Relaxed surfaces of YMoO3 (Pnma)

Miller indices refer to the conventional cell with roughly a = 5.9 Å, b = 8.1 Å, c = 5.5 Å. A slab's termination, or an adsorbate's site, needn't be the most stable one. Unless it was free, the lattice is the bulk crystal's, which may come from another functional.

A (121) slab (16 Mo, 48 O and 16 Y atoms), relaxed in r2SCAN+rVV10+U:
80
Lattice="7.9333 0 0 -0.5458 11.1201 0 0 0 26.0171" pbc="T T F"
O 6.86 9.517 7.743
O 3.947 1.961 7.983
O -0.099 3.424 8.011
O 4.063 7.405 8.036
O 2.05 5.192 8.145
Y 2.053 2.914 8.636
Y 5.898 2.861 8.787
Mo 0.133 5.338 8.782
Mo -0.298 10.95 8.791
Mo 4.262 0.11 8.876
Mo 3.886 5.577 8.917
O 1.769 10.373 8.925
Y 5.946 8.103 8.974
O 6.265 0.703 9.083
Y 2.279 8.246 9.107
O 5.975 5.351 9.33
O 0.244 7.383 9.523
O 4.361 9.431 9.921
O 1.072 1.524 10.045
O 3.479 3.831 10.093
O 3.154 6.63 10.503
O 0.531 4.552 10.616
O 7.406 10.071 10.636
O 4.015 0.766 10.788
O 6.205 2.789 10.963
Y 2.013 0.017 11.428
Y 6.146 0.134 11.398
O 5.963 7.466 11.435
Mo 0.002 8.193 11.525
Mo 0.275 2.695 11.623
Y 6.42 5.274 11.627
Mo 4.015 8.221 11.636
O 2.001 8.909 11.583
Mo 4.224 2.703 11.675
Y 2.333 5.166 11.934
O 2.242 2.709 12.39
O 4.481 4.62 12.55
O 0.605 6.497 12.61
O 7.823 0.936 12.682
O 4.783 9.761 12.828
O 7.39 3.885 13.189
O 4.896 1.589 13.335
O 3.635 7.148 13.407
O -0.242 9.025 13.467
O 1.997 10.936 13.627
Y 1.907 8.479 14.083
Mo 0.015 10.943 14.343
O 2.239 4.736 14.434
Mo 0.225 5.424 14.382
Y 5.753 8.371 14.39
Mo 3.964 10.95 14.394
Mo 4.238 5.452 14.493
Y 6.572 2.391 14.619
Y 2.772 2.508 14.589
O 6.21 6.179 14.582
O 5.968 10.856 15.054
O 0.77 1.759 15.229
O 4.766 3.574 15.381
O 3.709 9.093 15.401
O 1.085 7.016 15.514
O 0.76 9.814 15.924
O 3.713 1.001 15.972
O -0.121 4.215 16.096
O 3.995 6.262 16.494
O 6.198 8.294 16.687
O 6.454 1.822 16.934
Y 1.961 5.399 16.91
Y 6.227 5.542 17.043
Mo 0.523 2.415 17.141
O 2.47 3.272 17.093
Mo 0.354 8.069 17.1
Mo 4.538 2.695 17.226
Mo 4.106 8.307 17.236
Y 6.275 10.784 17.23
Y 2.187 10.732 17.381
O 2.189 8.454 17.873
O 0.838 0.564 18.034
O 0.177 6.24 17.982
O 4.338 10.221 18.006
O 5.313 4.128 18.274

A (100) slab (8 Mo, 24 O and 8 Y atoms), relaxed in r2SCAN+rVV10+U:
40
Lattice="5.4132 0 0 0 7.8114 0 0 0 26.2158" pbc="T T F"
O 1.959 4.076 7.907
O 1.959 7.646 7.904
O 4.869 5.86 8.327
Y 2.692 1.955 8.544
Mo 0.145 3.973 8.8
Mo 0.146 7.747 8.798
Y 2.797 5.862 8.917
O 0.679 1.954 9.177
O 3.769 0.538 9.919
O 3.77 3.367 9.92
O 0.804 4.304 10.659
O 0.805 7.411 10.657
O 3.349 5.859 11.171
Y 5.196 1.953 11.289
Mo 2.634 3.917 11.634
Mo 2.634 7.8 11.634
O 1.909 1.953 12.019
Y 0 5.859 12.088
O 4.295 0.521 12.82
O 4.294 3.385 12.821
O 1.588 4.426 13.395
O 1.588 7.291 13.394
Y 2.707 1.953 14.128
O 4.615 5.859 14.197
Mo 5.341 0.011 14.582
Mo 5.341 3.895 14.582
Y 2.49 5.859 14.927
O 0.642 1.953 15.045
O 3.51 0.398 15.556
O 3.512 3.505 15.559
O 1.063 4.444 16.297
O 1.063 7.273 16.296
O 3.386 5.86 17.039
Y 0.091 1.956 17.299
Mo 2.852 0.067 17.416
Mo 2.852 3.841 17.417
Y 5.399 5.86 17.672
O 2.163 1.954 17.888
O 4.666 0.17 18.309
O 4.666 3.74 18.312

A (001) slab (8 Mo, 24 O and 8 Y atoms), relaxed in r2SCAN+rVV10+U:
40
Lattice="5.7994 0 0 0 7.8114 0 0 0 25.3997" pbc="T T F"
O 4.975 0.218 7.867
O 4.975 3.69 7.867
O 3.403 5.859 8.118
Y 5.589 5.86 8.508
Y 0.254 1.954 8.64
Mo 3.084 3.933 8.655
Mo 3.084 7.786 8.654
O 2.491 1.954 9.191
O 1.176 4.448 9.669
O 1.176 7.271 9.668
O 3.801 4.247 10.504
O 3.802 7.47 10.502
O 5.354 1.953 10.653
Y 2.382 5.86 11.204
Mo 5.722 7.801 11.35
Y 3.182 1.953 11.432
Mo 5.722 3.917 11.35
O 0.277 5.859 12.091
O 1.669 0.542 12.378
O 1.668 3.362 12.379
O 4.568 0.544 13.02
O 4.569 3.364 13.022
O 3.177 5.858 13.308
Y 0.282 1.953 13.968
Mo 2.822 3.917 14.05
Mo 2.822 7.8 14.049
Y 5.282 5.857 14.196
O 2.455 1.952 14.746
O 0.903 4.247 14.897
O 0.901 7.47 14.896
O 4.076 4.446 15.732
O 4.076 7.269 15.731
O 5.39 1.952 16.208
Mo 0.185 3.931 16.745
Mo 0.184 7.784 16.745
Y 3.153 1.952 16.76
Y 2.69 5.858 16.892
O 0.503 5.858 17.282
O 2.076 0.216 17.532
O 2.075 3.688 17.533

A (021) slab (16 Mo, 48 O and 16 Y atoms), relaxed in r2SCAN+rVV10+U:
80
Lattice="5.7994 0 0 0 13.3503 0 0 0 28.6805" pbc="T T F"
O 3.117 11.742 7.685
O 4.407 8.051 8.4
O 1.668 8.487 8.397
Mo 2.847 6.825 8.823
Y 3.207 9.864 8.781
Mo 2.861 13.184 8.838
O 1.131 5.621 9.013
Y 2.366 3.589 9.102
O 0.345 2.817 9.202
O 3.864 5.109 9.589
O 3.238 1.76 9.935
Y 0.176 7.799 9.851
O 1.194 13.065 9.988
Mo 5.728 4.576 10.328
O 4.177 12.596 10.271
Y 5.423 1.307 10.537
Mo 0.067 11.343 10.467
O 1.955 10.461 10.581
O 4.709 9.596 10.709
O 2.435 7.342 10.764
O 1.792 4.018 11.306
O 5.404 6.321 11.499
O 4.708 3.382 11.779
Y 3.282 5.673 11.944
Mo 2.911 9.1 11.874
Mo 2.89 2.339 11.993
Y 2.546 12.463 11.974
O 1.082 1.32 12.25
O 0.374 11.757 12.43
O 3.961 0.686 12.714
O 1.22 8.601 13.05
O 3.332 10.77 13.142
O 4.03 7.978 13.286
Y 0.389 3.604 13.484
Mo 0.031 6.88 13.476
Mo 5.797 0.163 13.612
O 1.788 5.742 13.637
Y 5.432 10.045 13.71
O 2.53 2.933 13.966
O 4.689 5.201 14.076
O 1.789 12.991 14.604
O 5.43 1.909 14.714
Y 2.532 8.147 14.971
O 4.688 12.45 15.044
Mo 2.897 4.678 15.069
Y 3.289 1.238 15.197
Mo 2.931 11.311 15.204
O 1.131 10.213 15.395
O 0.432 7.422 15.538
O 4.119 9.591 15.631
O 1.061 4.155 15.966
O 3.273 6.434 16.251
O 3.982 3.521 16.431
Mo 5.79 2.503 16.687
Y 5.446 5.729 16.706
Y 0.383 12.519 16.737
Mo 0.011 9.092 16.806
O 1.809 1.459 16.902
O 2.505 11.87 17.181
O 4.692 0.824 17.374
O 5.334 10.849 17.917
O 1.809 8.595 17.972
Y 2.524 3.535 18.144
O 4.855 7.73 18.1
Mo 2.967 6.849 18.214
Mo 2.828 0.266 18.353
O 1.278 5.596 18.41
O 0.338 3.082 18.745
O 4.094 5.127 18.692
Y 3.076 10.393 18.83
O 0.964 13.083 19.091
O 3.245 2.025 19.478
Y 5.266 1.253 19.578
O 4.03 12.571 19.667
Mo 5.761 5.008 19.843
Y 0.307 8.328 19.899
Mo 5.747 11.366 19.858
O 4.567 9.705 20.284
O 1.507 10.141 20.28
O 0.217 6.449 20.996

A (121) slab (24 Mo, 72 O and 24 Y atoms), relaxed in r2SCAN+rVV10+U with the first 42 atoms held:
120
Lattice="7.9333 0 0 -0.5458 11.1201 0 0 0 31.5767" pbc="T T F"
O 4.753 9.806 12.808
O 7.42 3.839 13.21
O 4.874 1.649 13.354
O 3.605 7.163 13.4
O -0.231 9.03 13.573
O 1.982 10.966 13.68
Y 1.905 8.448 14.149
Y 5.717 8.329 14.265
O 2.258 4.696 14.38
Mo 0.273 5.414 14.398
Mo 4.24 5.414 14.398
O 6.221 6.133 14.417
Mo 0 10.974 14.398
Mo 3.967 10.974 14.398
Y 2.762 2.499 14.532
Y 6.574 2.381 14.648
O 5.952 10.983 15.117
O 0.777 1.798 15.224
O 4.874 3.666 15.397
O 3.605 9.179 15.443
O 1.059 6.99 15.587
O 3.726 1.022 15.989
O 0.634 9.953 16.134
O -0.088 4.347 16.18
O 4.008 6.214 16.353
O 6.221 8.149 16.459
Y 6.145 5.631 16.928
Y 2.023 5.513 17.045
O 6.497 1.879 17.16
Mo 0.546 2.598 17.178
Mo 4.512 2.598 17.178
O 2.527 3.317 17.196
Mo 0.273 8.158 17.178
Mo 4.24 8.158 17.178
Y 6.456 10.803 17.312
Y 2.335 10.685 17.428
O 2.258 8.167 17.897
O 4.471 10.102 18.003
O 1.18 0.849 18.177
O -0.088 6.363 18.222
O 5.299 4.173 18.367
O 7.42 9.326 18.769
O 6.874 9.471 7.758
O 3.925 1.953 7.97
O -0.131 3.445 8.018
O 4.052 7.407 8.043
O 2.023 5.207 8.159
Y 2.028 2.91 8.615
Y 5.874 2.855 8.793
Mo 0.106 5.347 8.809
Mo -0.302 10.93 8.789
Mo 4.242 0.104 8.869
Mo 3.871 5.581 8.919
O 1.758 10.362 8.896
Y 5.935 8.091 9.004
O 6.253 0.694 9.056
Y 2.253 8.242 9.102
O 5.958 5.391 9.386
O 0.229 7.381 9.592
O 4.349 9.431 9.916
O 1.061 1.513 10.027
O 3.463 3.813 10.059
O 3.143 6.639 10.506
O 0.501 4.546 10.635
O 7.399 10.066 10.643
O 4.002 0.751 10.786
O 6.202 2.738 10.962
Y 6.149 0.152 11.372
Y 1.996 0.035 11.463
O 5.95 7.504 11.546
Mo 0.264 2.675 11.62
Mo 4.218 2.695 11.644
Mo 0 8.214 11.577
Mo 3.982 8.245 11.632
O 1.985 8.934 11.588
Y 6.444 5.306 11.7
Y 2.312 5.154 11.906
O 2.238 2.673 12.355
O 4.472 4.617 12.466
O 0.624 6.501 12.622
O 7.843 0.898 12.675
O 4.876 7.114 18.902
O 4.162 1.511 18.954
O 0.314 3.395 19.111
O 2.547 5.34 19.222
Y 2.473 2.858 19.671
Y 6.275 2.707 19.877
Mo 0.568 5.317 19.933
Mo 0.258 10.887 19.945
O 6.768 0.509 20.031
Mo 4.521 5.338 19.957
O 2.255 10.198 19.988
Mo 4.239 10.918 20
Y 2.789 7.977 20.113
Y 6.57 7.86 20.205
O 6.517 5.274 20.614
O 0.784 7.261 20.79
O 4.284 3.467 20.942
O 4.774 9.066 20.933
O 1.643 1.374 21.07
O 1.323 4.199 21.518
O 3.724 6.499 21.55
O -0.109 9.701 21.661
O 4.556 0.631 21.985
O 6.761 2.621 22.19
O 6.466 7.318 22.52
Y 1.986 10.891 22.475
Y 6.238 11.041 22.573
Mo 0.914 2.431 22.657
Mo 0.543 7.908 22.708
O 2.482 8.771 22.681
Mo 4.679 2.665 22.768
Y 6.845 5.158 22.784
Mo 4.541 8.202 22.788
Y 2.757 5.102 22.962
O 2.762 2.805 23.417
O 0.733 0.605 23.534
O 4.917 4.567 23.559
O 0.86 6.059 23.607
O 5.298 9.661 23.818

A (112) slab (20 Mo, 60 O and 20 Y atoms, net moment 2 μB), relaxed in r2SCAN+rVV10+U with the first 35 atoms held:
100
Lattice="9.7289 0 0 -2.8148 10.7718 0 0 0 26.5004" pbc="T T F"
O 6.924 2.428 11.244
Y 4.787 9.486 11.286
O 5.195 0.05 11.786
Mo 3.136 3.428 11.808
O 1.076 6.806 11.83
Mo 1.729 8.814 11.808
Y -1.33 8.142 12.33
O -0.652 4.428 12.372
Y -0.399 2.201 12.653
O 3.381 5.327 12.69
O -1.652 10.653 12.725
O 8.066 0.297 12.766
O 3.523 8.445 12.885
Mo 6.272 1.415 12.978
Mo 4.864 6.801 12.978
O 6.206 5.156 13.072
O 4.478 2.533 13.191
O 1.652 2.949 13.232
Y 3.214 0.629 13.304
O 6.348 8.275 13.266
Y 1.33 5.46 13.626
O 0.652 9.174 13.584
Mo 8 4.788 14.148
O -1.076 6.796 14.126
Mo 6.593 10.174 14.148
O 7.348 2.78 14.17
O 5.62 0.402 14.712
Y 4.942 4.116 14.67
O -0.076 1.301 15.03
Y 3.058 8.947 14.993
O 4.62 6.627 15.065
O 1.794 7.043 15.106
O 0.066 4.42 15.225
Mo 1.407 2.775 15.318
Mo 0 8.161 15.318
O 5.4 8.588 7.831
O -0.335 1.754 7.853
Y -1.268 5.739 7.962
O -1.665 7.895 7.96
O 3.621 5.705 8.22
Y 6.673 10.379 8.167
O 3.539 2.675 8.298
O 1.839 10.243 8.288
Mo 4.735 4.193 8.407
Mo 3.611 9.173 8.387
O 1.816 0.05 8.638
O 6.19 2.733 8.627
O 6.406 5.516 8.668
Y 0.258 8.78 8.729
O 0.551 6.493 8.869
Y 1.478 2.492 8.989
O 7.29 0.022 9.331
Mo 8.004 2.118 9.423
O -1.049 4.108 9.435
Mo 6.49 7.509 9.366
Y 4.872 1.193 9.613
O 2.71 8.399 9.987
Y 3.046 6.156 10.265
O 6.814 9.395 10.301
O 4.551 4.243 10.416
O 1.751 4.267 10.417
O 0.064 1.643 10.556
Mo 0.017 5.445 10.649
Mo 1.425 0.046 10.691
O 7.902 6.604 10.753
O -0.07 9.193 10.8
O 2.91 1.528 10.883
Y 6.697 4.614 10.94
O 5.057 7.144 10.883
O 2.745 1.127 15.452
O -1.784 9.281 15.543
O 2.903 4.272 15.633
Y 6.704 7.365 15.57
O 5.137 9.663 15.617
Y 7.567 1.435 15.917
O 6.862 5.091 15.903
O 0.987 9.562 16.54
Mo 4.583 0.783 16.553
O 5.23 2.834 16.551
Mo 3.202 6.183 16.585
O -0.575 7.026 16.926
Y -1.087 10.709 17.227
Y -0.191 4.855 17.345
O 3.279 8.184 17.283
O 1.078 2.868 17.422
O 6.413 0.339 17.476
O 8.055 3.028 17.528
O 6.193 7.889 17.647
Mo 4.86 9.51 17.637
Mo 6.336 4.311 17.697
Y 3.173 3.323 17.767
O 4.496 5.13 17.924
O 9.317 0.116 17.993
O 1.688 5.803 18.04
Y 1.148 7.975 18.089
O 3.319 1.191 18.157
Mo 8.882 1.804 18.842
O 7.786 5.483 18.79
Mo 7.637 7.445 18.799
O -0.734 8.853 18.897

A (031) slab (20 Mo, 60 O and 20 Y atoms, net moment 4 μB), relaxed in r2SCAN+rVV10+U:
100
Lattice="5.7994 0 0 0 18.0208 0 0 0 27.0324" pbc="T T F"
Mo 2.729 16.8 7.605
O 0.364 1.879 8.538
O 2.571 10.883 8.545
O 1.031 16.638 8.519
Y 2.406 2.617 8.566
Y 0.506 11.495 8.609
O 1.865 7.454 8.662
O 1.287 4.638 8.802
O 4.475 6.938 8.849
O 1.693 13.706 8.843
O 4.104 16.135 8.827
Mo 2.922 5.873 8.917
Mo 5.788 14.799 8.904
O 3.274 0.712 9.086
O 5.428 9.675 9.178
O 3.896 4.059 9.293
O 4.834 13.019 9.265
Y 3.306 9.022 9.421
Y 5.406 0.132 9.526
Mo 5.777 3.459 9.937
Mo 2.95 12.432 9.931
Y 0.343 6.904 10.26
Y 2.522 15.741 10.599
O 1.809 2.681 10.811
O 1.125 11.686 10.839
O 2.433 5.958 10.892
O 0.363 15.032 10.898
O 1.797 8.846 11.146
Mo 2.909 0.907 11.187
O 4.721 2.032 11.166
Mo 5.781 9.916 11.226
O 4.02 11.091 11.187
O 1.131 17.809 11.158
O 5.417 4.989 11.38
O 4.693 8.159 11.46
O 3.298 13.93 11.459
O 3.987 17.165 11.521
Y 3.33 4.139 11.764
Y 5.388 13.071 11.799
Mo 2.893 7.503 12.327
Mo 5.797 16.523 12.381
Y 0.404 1.918 12.868
Y 2.517 10.906 12.856
O 2.523 1.11 13.251
O 0.399 10.141 13.298
O 1.784 15.839 13.275
O 1.769 3.904 13.396
O 1.174 6.846 13.35
O 1.13 12.952 13.45
Mo 0.021 5.106 13.459
O 4.03 6.216 13.583
Mo 2.92 14.062 13.573
O 4.668 15.265 13.636
O 3.299 9.027 13.734
O 4.074 12.322 13.682
O 5.423 0.037 13.781
O 4.684 3.33 13.757
Y 5.417 8.262 14.176
Y 3.304 17.251 14.164
Mo 2.897 2.646 14.651
Mo 5.793 11.665 14.706
Y 2.488 6.097 15.233
Y 0.43 15.03 15.268
O 1.087 2.003 15.511
O 0.399 5.239 15.573
O 1.793 11.009 15.572
O 2.517 14.179 15.653
Mo 0.009 0.24 15.845
O 1.12 8.077 15.845
Mo 2.881 9.253 15.807
O 4.031 1.359 15.874
O 4.697 10.322 15.886
O 1.821 17.137 15.866
O 3.263 4.136 16.134
O 5.332 13.21 16.141
O 4.025 7.482 16.193
O 4.709 16.488 16.221
Y 5.421 3.427 16.433
Y 3.243 12.265 16.772
Mo 0.051 6.736 17.102
Mo 2.877 15.71 17.096
Y 2.507 1.016 17.507
Y 0.406 10.147 17.612
O 0.997 15.11 17.74
O 1.934 6.149 17.768
O 0.374 0.436 17.946
O 2.529 9.494 17.854
Mo 2.888 4.37 18.128
Mo 0.022 13.296 18.115
O 1.204 3.033 18.206
O 4.593 5.463 18.189
O 1.575 12.23 18.183
O 4.187 14.53 18.23
Y 3.406 7.674 18.424
O 4.765 11.714 18.37
O 3.931 2.53 18.513
O 5.471 8.286 18.487
Y 5.306 16.551 18.466
O 3.264 17.289 18.495
Mo 5.628 2.369 19.427

A (211) slab (20 Mo, 60 O and 20 Y atoms, net moment 2 μB), relaxed in r2SCAN+rVV10+U with the first 38 atoms held:
100
Lattice="9.5038 0 0 3.3371 10.6216 0 0 0 27.5443" pbc="T T F"
O 8.641 1.881 11.642
O 7.035 9.811 11.663
O 5.144 7.693 11.968
Y 11.298 10.391 12.066
Mo 4.879 0.842 12.287
Mo 6.547 6.152 12.287
Y 1.797 1.914 12.509
O 7.951 4.612 12.606
O 6.059 2.494 12.911
O 4.453 10.423 12.932
O 3.199 4.239 13.179
Y 3.465 6.788 13.178
Mo 8.089 2.705 13.502
O 10.31 5.982 13.499
O 7.728 7.391 13.547
Mo 9.758 8.016 13.502
O 11.787 8.642 13.457
O 9.205 10.051 13.505
O 3.475 1.171 13.825
Y 6.546 9.244 13.825
O 10.119 2.917 14.092
O 5.558 5.609 14.071
O 8.227 0.798 14.397
Y 4.878 3.497 14.495
Mo 1.795 4.569 14.716
Mo 3.464 9.88 14.716
Y 8.217 5.641 14.938
O 4.867 8.34 15.036
O 2.976 6.222 15.341
O 7.537 3.529 15.362
O 9.619 7.967 15.608
Y 9.886 10.515 15.608
Mo 3.337 1.122 15.931
O 5.367 1.748 15.886
O 2.785 3.156 15.934
Mo 5.006 6.433 15.931
O 7.226 9.709 15.928
O 1.307 0.496 15.976
O 6.246 5.902 7.866
Y 1.961 5.039 8.055
O 1.528 2.949 8.154
O 3.112 7.418 8.324
O 8.474 0.882 8.549
Y 3.651 9.698 8.53
Mo 7.883 5.624 8.637
O 4.515 0.047 8.692
Mo 6.502 0.549 8.767
O 5.767 2.357 8.839
O 10.068 9.17 8.801
Y 3.465 1.946 9.006
O 3.674 4.467 9.034
O 10 6.098 9.181
O 5.564 8.695 9.259
Y 4.877 6.55 9.47
Mo 9.688 2.344 9.715
O 8.369 4.018 9.779
O 1.559 0.739 9.901
Mo 11.174 7.749 9.872
Y 8.031 8.835 9.95
O 7.549 6.607 10.404
O 2.971 9.319 10.519
O 6.323 0.563 10.768
Y 6.606 3.082 10.771
O 1.333 3.609 11.029
Mo 3.347 4.311 11.103
O 5.374 4.927 11.056
O 2.675 6.3 11.086
Mo 5.028 9.57 11.085
O 3.786 2.239 11.152
Y 9.617 5.472 11.37
O 9.776 8.073 11.395
Y 9.553 2.321 16.211
O 9.928 4.937 16.305
O 7.013 6.704 16.479
O 11.913 9.356 16.481
O 5.085 4.502 16.836
Y 11.222 7.166 16.966
Mo 8.245 8.289 17.146
O 7.913 1.326 17.272
Mo 6.535 2.971 17.258
Y 5.254 9.376 17.363
O 4.584 7.272 17.815
O 9.462 9.919 17.803
O 2.962 0.979 18.007
Y 3.404 3.507 17.989
O 1.025 2.914 18.249
Mo 9.623 4.861 18.327
O 9.016 6.788 18.348
Mo 11.534 10.057 18.344
O 7.666 4.343 18.448
O 2.265 5.423 18.451
Y 6.673 6.302 18.724
O 6.94 8.807 18.708
O 5.178 2.373 18.797
Y 4.663 0.297 19.001
O 11.617 8.159 18.951
O 4.001 10.147 19.035
Mo 0.833 1.383 19.427
Mo 3.546 6.717 19.489
O 5.186 6.157 20.28

A (031) slab (20 Mo, 60 O and 20 Y atoms, net moment 4 μB), relaxed in r2SCAN+rVV10+U with the first 32 atoms held:
100
Lattice="5.7994 0 0 0 18.0208 0 0 0 26.4949" pbc="T T F"
O 4.008 2.81 11.207
O 4.691 11.82 11.207
O 3.279 5.651 11.433
O 4.008 8.932 11.447
O 5.42 14.661 11.433
O 4.691 17.942 11.447
Y 5.4 4.876 11.806
Y 3.299 13.887 11.806
Mo 0 8.264 12.343
Mo 2.9 17.275 12.343
Y 2.5 2.642 12.88
Y 0.4 11.652 12.88
O 1.791 7.597 13.239
O 1.108 16.607 13.239
O 0.379 1.868 13.253
O 2.52 10.878 13.253
O 1.108 4.709 13.479
Mo 2.9 5.825 13.516
O 1.791 13.719 13.479
Mo 0 14.836 13.516
O 4.691 6.942 13.554
O 4.008 15.952 13.554
O 3.279 0.772 13.78
O 4.008 4.054 13.794
O 5.42 9.783 13.78
O 4.691 13.064 13.794
Y 3.299 9.008 14.152
Y 5.4 18.019 14.152
Mo 0 3.386 14.689
Mo 2.9 12.396 14.689
Y 0.4 6.774 15.227
Y 2.5 15.784 15.227
Mo 0.247 0.16 7.73
Mo 2.653 9.17 7.73
Y 0.59 3.468 8.522
Y 2.31 12.478 8.522
O 2.569 2.606 8.586
O 1.096 8.344 8.551
O 0.331 11.616 8.586
O 1.804 17.354 8.551
O 1.68 5.427 8.803
O 1.219 14.438 8.803
Mo 5.735 6.602 8.9
O 4.108 7.909 8.854
Mo 2.964 15.612 8.9
O 4.591 16.92 8.854
O 5.381 1.539 8.987
O 3.318 10.549 8.987
O 4.797 4.8 9.252
O 3.902 13.81 9.252
Y 3.272 0.807 9.556
Y 5.427 9.817 9.556
Mo 2.955 4.176 9.954
Mo 5.744 13.187 9.954
Y 2.558 7.482 10.527
Y 0.342 16.492 10.527
O 1.097 3.447 10.806
O 1.803 12.458 10.806
O 0.405 6.757 10.862
O 2.495 15.768 10.862
O 1.739 0.548 11.13
O 1.16 9.559 11.13
Mo 5.787 1.683 11.21
Mo 2.912 10.693 11.21
O 1.831 2.727 15.455
O 1.068 11.738 15.455
O 2.51 5.942 15.578
O 0.389 14.952 15.578
Mo 2.88 0.963 15.833
O 4.743 1.987 15.833
O 1.767 8.773 15.759
Mo 0.02 9.974 15.833
O 3.956 10.997 15.833
O 1.133 17.783 15.759
O 5.347 4.923 16.091
O 3.352 13.934 16.091
O 4.684 8.202 16.154
O 4.016 17.212 16.154
Y 3.216 4.043 16.697
Y 5.483 13.053 16.697
Mo 2.857 7.462 17.061
Mo 0.043 16.472 17.061
Y 0.371 1.872 17.623
Y 2.529 10.882 17.623
O 0.976 6.837 17.708
O 1.924 15.847 17.708
O 2.472 1.158 17.858
O 0.428 10.168 17.858
O 1.54 3.94 18.076
Mo 5.783 5.044 18.073
O 1.36 12.95 18.076
Mo 2.916 14.055 18.073
O 4.164 6.259 18.177
O 4.535 15.269 18.177
O 4.721 3.452 18.304
O 3.978 12.462 18.304
Y 5.313 8.347 18.43
Y 3.386 17.357 18.43
O 5.432 0.007 18.451
O 3.267 9.017 18.451

A (201) slab (20 Mo, 60 O and 20 Y atoms, net moment 2 μB), relaxed in r2SCAN+rVV10+U with the first 35 atoms held:
100
Lattice="7.8114 0 0 0 12.282 0 0 0 27.7994" pbc="T T F"
O 4.424 12.279 11.668
O 7.294 12.279 11.668
Y 1.953 8.086 11.908
O 4.424 6.778 12.011
O 7.294 6.778 12.011
O 5.859 2.511 12.188
Y 5.859 4.708 12.481
O 5.859 9.724 12.762
Mo 0 10.56 12.78
Mo 3.906 10.56 12.78
O 1.953 11.397 12.797
Y 1.953 4.13 13.079
O 1.953 6.327 13.371
O 0.518 2.06 13.548
O 3.388 2.06 13.548
Y 5.859 0.753 13.652
O 0.518 8.842 13.892
O 3.388 8.842 13.892
Mo 0 6.805 14.058
Mo 3.906 6.805 14.058
O 4.424 4.768 14.224
O 7.294 4.768 14.224
Y 1.953 0.575 14.464
O 4.424 11.55 14.567
O 7.294 11.55 14.567
O 5.859 7.283 14.744
Y 5.859 9.48 15.037
O 5.859 2.214 15.318
Mo 0 3.05 15.336
Mo 3.906 3.05 15.336
O 1.953 3.886 15.354
Y 1.953 8.902 15.635
O 1.953 11.099 15.927
O 0.518 6.832 16.104
O 3.388 6.832 16.104
Mo 7.748 1.079 7.706
O 1.947 1.807 7.661
O 5.77 0.491 7.806
Mo 3.743 0.961 7.924
O 1.98 8.882 8.117
Y 1.781 6.681 8.171
O 0.312 4.764 8.427
O 3.215 4.967 8.392
Y 6.023 3.631 8.606
Mo 3.83 9.438 8.967
Mo 0.14 9.458 8.956
O 0.339 11.562 8.999
O 3.611 11.584 8.976
O 7.545 7.448 9.06
Y 1.927 3.345 9.236
O 4.324 7.522 9.232
O 4.256 2.355 9.302
O 7.356 2.15 9.422
O 5.882 9.855 9.513
Y 5.919 11.981 9.884
O 5.836 4.978 10.214
Mo 3.876 5.786 10.222
Mo 7.787 5.77 10.257
O 1.93 6.56 10.326
Y 1.929 11.682 10.531
O 1.956 1.6 10.792
O 3.343 9.612 10.947
Y 5.868 8.216 11.039
O 0.464 9.51 10.974
O 0.431 4.084 11.423
O 3.399 4.074 11.383
Mo 0.001 2.038 11.508
Mo 3.909 2.052 11.469
Y 5.844 5.525 16.143
O 0.633 1.318 16.36
O 3.376 1.312 16.404
Mo 3.907 11.582 16.615
O 4.372 9.518 16.737
Mo 0.042 11.603 16.656
O 7.225 9.568 16.844
Y 1.929 5.345 17.047
O 4.372 4.123 17.134
O 7.328 4.13 17.104
O 5.886 12.023 17.344
Y 5.73 1.888 17.679
O 5.815 7.031 17.788
Mo 3.837 7.801 17.874
Mo 7.775 7.797 17.9
O 1.907 8.632 17.889
Y 1.954 1.423 18.255
O 1.896 3.685 18.59
O 0.8 11.661 18.642
Y 5.708 10.178 18.659
O 3.633 11.422 18.693
O 0.431 6.004 18.859
O 7.511 2.2 19.034
O 4.05 2.049 19.064
Mo 3.929 4.087 19.124
Mo 7.641 4.118 19.09
O 3.611 6.151 19.082
Y 2.132 10.154 19.356
O 7.049 8.686 19.676
O 4.232 8.815 19.699
O 5.922 4.652 19.885
Y 5.638 6.92 19.923

A (120) slab (16 Mo, 48 O and 16 Y atoms), relaxed in r2SCAN+rVV10+U:
80
Lattice="5.4132 0 0 0 13.984 0 0 0 27.7807" pbc="T T F"
O 4.324 1.382 7.762
Mo 4.845 3.31 8.01
O 3.947 5.241 7.975
O 4.219 11.48 8.111
Y 5.275 13.462 8.115
O 1.295 8.372 8.194
O 1.958 13.48 8.433
Mo 5.213 9.784 8.494
Y 0.207 6.453 8.628
O 0.969 4.385 8.843
O 4.472 8.191 9.554
Y 2.795 1.192 9.676
O 3.747 3.199 9.658
O 1.101 10.735 9.67
Mo 2.783 12.045 9.705
Mo 2.765 4.987 9.779
O 0.754 1.753 10.124
Y 2.407 8.806 10.096
O 4.355 13.378 10.065
O 1.686 6.735 10.464
O 4.442 5.652 10.888
O 3.515 10.598 11.149
Y 5.412 3.543 11.243
O 1.685 13.06 11.259
Mo 0.02 0.423 11.533
Mo 5.352 7.441 11.466
O 2.041 4.242 11.656
Y 0.151 11.26 11.736
O 3.629 1.457 11.8
O 0.993 9.198 12.027
O 3.658 8.061 12.482
Y 2.794 5.989 12.841
O 1.014 1.637 12.939
O 4.692 12.97 12.931
Mo 2.747 9.864 13.033
Mo 2.737 2.836 13.108
O 0.717 6.666 13.23
O 4.513 3.947 13.301
Y 2.629 13.679 13.258
O 1.772 11.62 13.712
O 4.479 10.462 14.07
O 1.806 4.146 14.487
Y 5.336 8.402 14.523
O 3.423 1.431 14.552
Mo 0.031 5.261 14.675
Mo 0.041 12.218 14.748
O 3.722 6.461 14.843
Y 0.086 2.108 14.941
O 1.986 9.112 14.85
O 0.952 0.037 15.3
O 3.699 12.883 15.754
O 0.922 6.642 15.983
Y 2.857 10.821 16.045
O 4.75 3.856 16.129
Mo 2.727 7.675 16.248
Mo 2.646 0.656 16.316
Y 2.708 4.554 16.542
O 4.393 9.021 16.523
O 0.809 11.484 16.633
O 1.741 2.444 16.904
O 4.395 1.363 17.315
O 3.46 6.345 17.659
O 1.649 8.704 17.716
Y 5.114 13.276 17.685
Mo 0.058 3.111 18.005
O 1.041 4.899 18.127
Y 0.088 6.906 18.105
Mo 0.077 10.037 18.076
O 3.808 11.346 18.112
O 1.765 13.889 18.228
O 3.674 3.716 18.938
Y 2.911 1.647 19.149
O 4.665 8.601 19.349
Mo 2.508 12.299 19.287
O 4.002 13.712 19.586
Y 2.569 8.621 19.665
O 1.513 10.602 19.671
O 1.239 2.859 19.81
Mo 2.139 4.79 19.775
O 1.619 6.717 20.022
